Relaxed structures from a DFT study of the reaction SiH2Cl2(g) → SiHCl2* + H* (dissociative adsorption) at neighbouring atoms of two dimers in one row (bare Si and bare Si) on otherwise H-covered Si(001)-2×1

They can include metastable forms and reference structures, such as a clean host or a free molecule. Learned potentials proposed many of the starting structures, and made any amorphous part.

A slab (Cl2H48Si113), relaxed in r2SCAN+rVV10 with the first 64 atoms held:
163
Lattice="15.3748 0 0 0 15.3748 0 0 0 27.5" pbc="T T F"
H 1.922 0.789 6
H 5.766 0.789 6
H 9.609 0.789 6
H 13.453 0.789 6
H 1.922 3.055 6
H 5.766 3.055 6
H 9.609 3.055 6
H 13.453 3.055 6
H 1.922 4.633 6
H 5.766 4.633 6
H 9.609 4.633 6
H 13.453 4.633 6
H 1.922 6.899 6
H 5.766 6.899 6
H 9.609 6.899 6
H 13.453 6.899 6
H 1.922 8.476 6
H 5.766 8.476 6
H 9.609 8.476 6
H 13.453 8.476 6
H 1.922 10.742 6
H 5.766 10.742 6
H 9.609 10.742 6
H 13.453 10.742 6
H 1.922 12.32 6
H 5.766 12.32 6
H 9.609 12.32 6
H 13.453 12.32 6
H 1.922 14.586 6
H 5.766 14.586 6
H 9.609 14.586 6
H 13.453 14.586 6
Si 1.922 1.922 6.968
Si 5.766 1.922 6.968
Si 9.609 1.922 6.968
Si 13.453 1.922 6.968
Si 1.922 5.766 6.968
Si 5.766 5.766 6.968
Si 9.609 5.766 6.968
Si 13.453 5.766 6.968
Si 1.922 9.609 6.968
Si 5.766 9.609 6.968
Si 9.609 9.609 6.968
Si 13.453 9.609 6.968
Si 1.922 13.453 6.968
Si 5.766 13.453 6.968
Si 9.609 13.453 6.968
Si 13.453 13.453 6.968
Si 0 1.922 8.327
Si 3.844 1.922 8.327
Si 7.687 1.922 8.327
Si 11.531 1.922 8.327
Si 0 5.766 8.327
Si 3.844 5.766 8.327
Si 7.687 5.766 8.327
Si 11.531 5.766 8.327
Si 0 9.609 8.327
Si 3.844 9.609 8.327
Si 7.687 9.609 8.327
Si 11.531 9.609 8.327
Si 0 13.453 8.327
Si 3.844 13.453 8.327
Si 7.687 13.453 8.327
Si 11.531 13.453 8.327
Si 3.875 0 9.683
Si 7.655 0 9.684
Si 11.567 0 9.683
Si 15.343 0 9.684
Si 3.875 3.843 9.683
Si 7.654 3.844 9.684
Si 11.566 3.844 9.683
Si 15.343 3.844 9.684
Si 3.874 7.687 9.682
Si 7.656 7.688 9.686
Si 11.563 7.688 9.686
Si 15.342 7.687 9.684
Si 3.874 11.531 9.682
Si 7.656 11.531 9.685
Si 11.564 11.53 9.686
Si 15.342 11.531 9.684
Si 1.922 0 10.959
Si 9.611 0.003 10.954
Si 1.922 3.844 10.959
Si 9.611 3.842 10.954
Si 1.921 7.687 10.96
Si 9.609 7.69 10.965
Si 1.921 11.531 10.959
Si 9.609 11.533 10.963
Si 5.764 0.003 11.123
Si 13.455 0 11.126
Si 5.764 3.841 11.123
Si 13.454 3.843 11.125
Si 5.763 7.685 11.121
Si 13.454 7.687 11.127
Si 5.763 11.534 11.121
Si 13.454 11.532 11.127
Si 1.922 1.922 12.275
Si 9.61 1.923 12.272
Si 1.922 5.766 12.276
Si 9.614 5.766 12.272
Si 1.923 9.609 12.275
Si 9.629 9.613 12.289
Si 1.922 13.453 12.276
Si 9.614 13.455 12.273
Si 5.764 1.922 12.528
Si 13.454 1.922 12.528
Si 5.756 5.764 12.522
Si 13.456 5.764 12.527
Si 5.748 9.61 12.516
Si 13.462 9.609 12.529
Si 5.757 13.455 12.522
Si 13.455 13.454 12.528
Si 0.11 1.922 13.769
Si 3.734 1.922 13.769
Si 7.797 1.921 13.765
Si 11.421 1.922 13.767
Si 7.785 5.749 13.756
Si 0.11 5.765 13.77
Si 3.733 5.766 13.772
Si 11.425 5.763 13.767
Si 0.114 9.61 13.771
Si 3.731 9.609 13.773
Si 7.772 9.612 13.751
Si 11.442 9.612 13.781
Si 0.11 13.453 13.77
Si 3.733 13.453 13.771
Si 7.787 13.466 13.755
Si 11.425 13.456 13.768
Si 8.421 7.686 14.902
Si 8.415 11.532 14.915
Si 0.718 0.001 14.989
Si 3.127 0.001 14.99
Si 8.404 0.002 14.989
Si 10.812 0.001 14.988
Si 0.718 3.843 14.989
Si 3.127 3.843 14.99
Si 8.404 3.84 14.989
Si 10.812 3.844 14.988
Si 0.72 7.687 14.991
Si 3.129 7.687 14.994
Si 10.819 7.687 14.983
Si 0.72 11.532 14.991
Si 3.13 11.532 14.994
Si 10.815 11.534 14.986
H 6.003 9.593 16.182
H 0.182 0 16.382
H 3.663 0.001 16.383
H 11.347 0.002 16.382
H 0.182 3.843 16.383
H 3.663 3.843 16.383
H 7.864 3.844 16.38
H 11.347 3.844 16.382
H 0.182 7.687 16.383
H 3.664 7.69 16.388
H 11.327 7.679 16.386
H 0.183 11.531 16.384
H 3.669 11.53 16.386
H 11.325 11.542 16.389
H 7.865 15.373 16.38
H 8.304 9.586 17.08
Si 6.858 9.528 17.383
Cl 6.446 7.785 18.379
Cl 6.382 11.106 18.596

A slab (Cl2H48Si113), relaxed in r2SCAN+rVV10 with the first 64 atoms held:
163
Lattice="15.3748 0 0 0 15.3748 0 0 0 27.5" pbc="T T F"
H 1.922 0.789 6
H 5.766 0.789 6
H 9.609 0.789 6
H 13.453 0.789 6
H 1.922 3.055 6
H 5.766 3.055 6
H 9.609 3.055 6
H 13.453 3.055 6
H 1.922 4.633 6
H 5.766 4.633 6
H 9.609 4.633 6
H 13.453 4.633 6
H 1.922 6.899 6
H 5.766 6.899 6
H 9.609 6.899 6
H 13.453 6.899 6
H 1.922 8.476 6
H 5.766 8.476 6
H 9.609 8.476 6
H 13.453 8.476 6
H 1.922 10.742 6
H 5.766 10.742 6
H 9.609 10.742 6
H 13.453 10.742 6
H 1.922 12.32 6
H 5.766 12.32 6
H 9.609 12.32 6
H 13.453 12.32 6
H 1.922 14.586 6
H 5.766 14.586 6
H 9.609 14.586 6
H 13.453 14.586 6
Si 1.922 1.922 6.968
Si 5.766 1.922 6.968
Si 9.609 1.922 6.968
Si 13.453 1.922 6.968
Si 1.922 5.766 6.968
Si 5.766 5.766 6.968
Si 9.609 5.766 6.968
Si 13.453 5.766 6.968
Si 1.922 9.609 6.968
Si 5.766 9.609 6.968
Si 9.609 9.609 6.968
Si 13.453 9.609 6.968
Si 1.922 13.453 6.968
Si 5.766 13.453 6.968
Si 9.609 13.453 6.968
Si 13.453 13.453 6.968
Si 0 1.922 8.327
Si 3.844 1.922 8.327
Si 7.687 1.922 8.327
Si 11.531 1.922 8.327
Si 0 5.766 8.327
Si 3.844 5.766 8.327
Si 7.687 5.766 8.327
Si 11.531 5.766 8.327
Si 0 9.609 8.327
Si 3.844 9.609 8.327
Si 7.687 9.609 8.327
Si 11.531 9.609 8.327
Si 0 13.453 8.327
Si 3.844 13.453 8.327
Si 7.687 13.453 8.327
Si 11.531 13.453 8.327
Si 3.877 0 9.684
Si 7.654 0 9.685
Si 11.565 0 9.683
Si 15.343 0 9.684
Si 3.877 3.844 9.685
Si 7.651 3.844 9.684
Si 11.56 3.844 9.683
Si 15.342 3.842 9.681
Si 3.877 7.687 9.686
Si 7.653 7.688 9.686
Si 11.562 7.687 9.684
Si 15.343 7.688 9.684
Si 3.879 11.53 9.685
Si 7.653 11.531 9.686
Si 11.566 11.533 9.68
Si 15.346 11.531 9.684
Si 9.61 0.003 10.957
Si 1.92 3.84 10.955
Si 9.604 3.845 10.958
Si 1.922 7.688 10.96
Si 9.607 7.691 10.961
Si 1.925 11.527 10.961
Si 9.613 11.537 10.953
Si 1.923 15.372 10.959
Si 5.765 -0.001 11.127
Si 13.454 -0.001 11.125
Si 5.765 3.845 11.13
Si 13.452 3.838 11.118
Si 5.765 7.69 11.131
Si 13.452 7.688 11.122
Si 5.765 11.527 11.132
Si 13.455 11.535 11.12
Si 1.921 1.92 12.274
Si 9.608 1.924 12.274
Si 1.916 5.761 12.269
Si 9.601 5.767 12.276
Si 1.929 9.607 12.282
Si 9.617 9.619 12.269
Si 1.924 13.45 12.275
Si 9.613 13.456 12.272
Si 5.764 1.922 12.53
Si 13.453 1.921 12.525
Si 5.758 5.769 12.535
Si 13.452 5.758 12.512
Si 5.763 9.606 12.542
Si 13.455 9.615 12.518
Si 5.765 13.452 12.53
Si 13.455 13.453 12.526
Si 0.108 1.919 13.766
Si 3.732 1.919 13.769
Si 7.797 1.922 13.768
Si 11.422 1.921 13.766
Si 0.099 5.757 13.757
Si 3.722 5.762 13.768
Si 7.79 5.762 13.78
Si 11.425 5.756 13.752
Si 0.105 9.612 13.761
Si 3.733 9.6 13.792
Si 7.808 9.627 13.763
Si 11.43 9.62 13.761
Si 3.734 13.448 13.772
Si 0.11 13.45 13.767
Si 7.8 13.455 13.762
Si 11.425 13.452 13.766
Si 8.407 0 14.986
Si 10.815 -0.001 14.986
Si 0.711 3.841 14.985
Si 3.12 3.84 14.988
Si 8.409 3.839 14.994
Si 10.817 3.844 14.986
Si 0.689 7.682 14.972
Si 3.09 7.673 14.992
Si 8.443 7.699 14.966
Si 10.849 7.683 14.967
Si 0.715 11.529 14.989
Si 3.124 11.529 14.998
Si 8.413 11.544 14.995
Si 10.819 11.535 14.994
Si 0.716 15.372 14.987
Si 3.125 15.371 14.989
H 3.659 0 16.383
H 11.351 0.002 16.38
H 0.173 3.844 16.377
H 3.655 3.845 16.381
H 7.877 3.834 16.39
H 11.356 3.851 16.378
H 3.568 7.633 16.401
H 0.151 7.68 16.365
H 11.382 7.67 16.359
H 0.173 11.528 16.38
H 3.652 11.54 16.394
H 11.361 11.536 16.384
H 7.873 11.562 16.383
H 0.179 15.373 16.38
H 7.871 15.372 16.38
Si 7.713 7.976 17.165
Cl 5.959 9.06 17.167
H 7.459 6.755 17.961
Cl 9.122 9.077 18.188

A slab (Cl2H48Si113), relaxed in r2SCAN+rVV10 with the first 64 atoms held:
163
Lattice="15.3748 0 0 0 15.3748 0 0 0 27.5" pbc="T T F"
H 1.922 0.789 6
H 5.766 0.789 6
H 9.609 0.789 6
H 13.453 0.789 6
H 1.922 3.055 6
H 5.766 3.055 6
H 9.609 3.055 6
H 13.453 3.055 6
H 1.922 4.633 6
H 5.766 4.633 6
H 9.609 4.633 6
H 13.453 4.633 6
H 1.922 6.899 6
H 5.766 6.899 6
H 9.609 6.899 6
H 13.453 6.899 6
H 1.922 8.476 6
H 5.766 8.476 6
H 9.609 8.476 6
H 13.453 8.476 6
H 1.922 10.742 6
H 5.766 10.742 6
H 9.609 10.742 6
H 13.453 10.742 6
H 1.922 12.32 6
H 5.766 12.32 6
H 9.609 12.32 6
H 13.453 12.32 6
H 1.922 14.586 6
H 5.766 14.586 6
H 9.609 14.586 6
H 13.453 14.586 6
Si 1.922 1.922 6.968
Si 5.766 1.922 6.968
Si 9.609 1.922 6.968
Si 13.453 1.922 6.968
Si 1.922 5.766 6.968
Si 5.766 5.766 6.968
Si 9.609 5.766 6.968
Si 13.453 5.766 6.968
Si 1.922 9.609 6.968
Si 5.766 9.609 6.968
Si 9.609 9.609 6.968
Si 13.453 9.609 6.968
Si 1.922 13.453 6.968
Si 5.766 13.453 6.968
Si 9.609 13.453 6.968
Si 13.453 13.453 6.968
Si 0 1.922 8.327
Si 3.844 1.922 8.327
Si 7.687 1.922 8.327
Si 11.531 1.922 8.327
Si 0 5.766 8.327
Si 3.844 5.766 8.327
Si 7.687 5.766 8.327
Si 11.531 5.766 8.327
Si 0 9.609 8.327
Si 3.844 9.609 8.327
Si 7.687 9.609 8.327
Si 11.531 9.609 8.327
Si 0 13.453 8.327
Si 3.844 13.453 8.327
Si 7.687 13.453 8.327
Si 11.531 13.453 8.327
Si 3.876 0 9.683
Si 7.654 0 9.684
Si 11.566 0 9.681
Si 15.343 0.001 9.682
Si 3.876 3.843 9.683
Si 7.655 3.844 9.684
Si 11.567 3.843 9.681
Si 15.343 3.843 9.682
Si 3.876 7.688 9.684
Si 7.655 7.689 9.687
Si 11.56 7.688 9.687
Si 15.342 7.687 9.684
Si 3.876 11.531 9.684
Si 7.656 11.53 9.687
Si 11.561 11.53 9.686
Si 15.343 11.531 9.684
Si 1.922 0.001 10.957
Si 9.611 0.002 10.953
Si 1.922 3.844 10.958
Si 9.613 3.842 10.953
Si 1.922 7.689 10.96
Si 9.606 7.69 10.968
Si 1.922 11.53 10.96
Si 9.607 11.525 10.968
Si 5.764 0.002 11.124
Si 13.455 0.002 11.122
Si 5.764 3.843 11.124
Si 13.455 3.842 11.122
Si 5.763 7.688 11.127
Si 13.453 7.686 11.124
Si 5.764 11.53 11.127
Si 13.453 11.532 11.124
Si 1.922 1.922 12.273
Si 9.611 1.922 12.27
Si 1.921 5.766 12.273
Si 9.613 5.763 12.272
Si 1.924 9.61 12.279
Si 9.613 9.608 12.302
Si 1.92 13.454 12.272
Si 9.614 13.453 12.271
Si 5.765 1.922 12.527
Si 13.454 1.922 12.525
Si 5.759 5.765 12.524
Si 13.455 5.762 12.523
Si 5.751 9.609 12.531
Si 13.458 9.609 12.523
Si 5.757 13.454 12.523
Si 13.456 13.457 12.521
Si 0.109 1.922 13.766
Si 3.733 1.923 13.768
Si 7.798 1.923 13.763
Si 11.422 1.923 13.765
Si 0.108 5.764 13.765
Si 3.731 5.766 13.769
Si 7.789 5.753 13.758
Si 11.428 5.761 13.763
Si 0.108 9.609 13.766
Si 3.729 9.611 13.784
Si 7.767 9.603 13.786
Si 11.441 9.607 13.777
Si 0.107 13.456 13.764
Si 3.73 13.454 13.768
Si 7.788 13.467 13.755
Si 11.429 13.459 13.762
Si 8.428 7.676 14.929
Si 8.431 11.539 14.912
Si 0.716 0.001 14.986
Si 3.124 0.001 14.987
Si 8.407 0.004 14.985
Si 10.815 0.001 14.985
Si 0.716 3.844 14.987
Si 3.125 3.844 14.988
Si 8.406 3.841 14.987
Si 10.814 3.843 14.986
Si 0.711 7.686 14.986
Si 3.119 7.683 14.994
Si 10.825 7.681 14.982
Si 0.709 11.534 14.984
Si 3.115 11.538 14.993
Si 10.827 11.536 14.977
H 0.179 0 16.379
H 3.66 0 16.381
H 7.868 0.001 16.377
H 11.349 0 16.379
H 0.179 3.844 16.38
H 3.66 3.844 16.382
H 7.869 3.841 16.38
H 11.35 3.842 16.379
H 0.172 7.685 16.378
H 3.642 7.671 16.391
H 11.34 7.673 16.383
H 0.17 11.535 16.376
H 11.332 11.546 16.383
H 3.631 11.555 16.392
H 8.845 9.566 17.008
Cl 5.97 9.669 17.222
Si 7.836 10.01 17.992
H 7.944 11.427 18.375
Cl 8.079 8.871 19.672
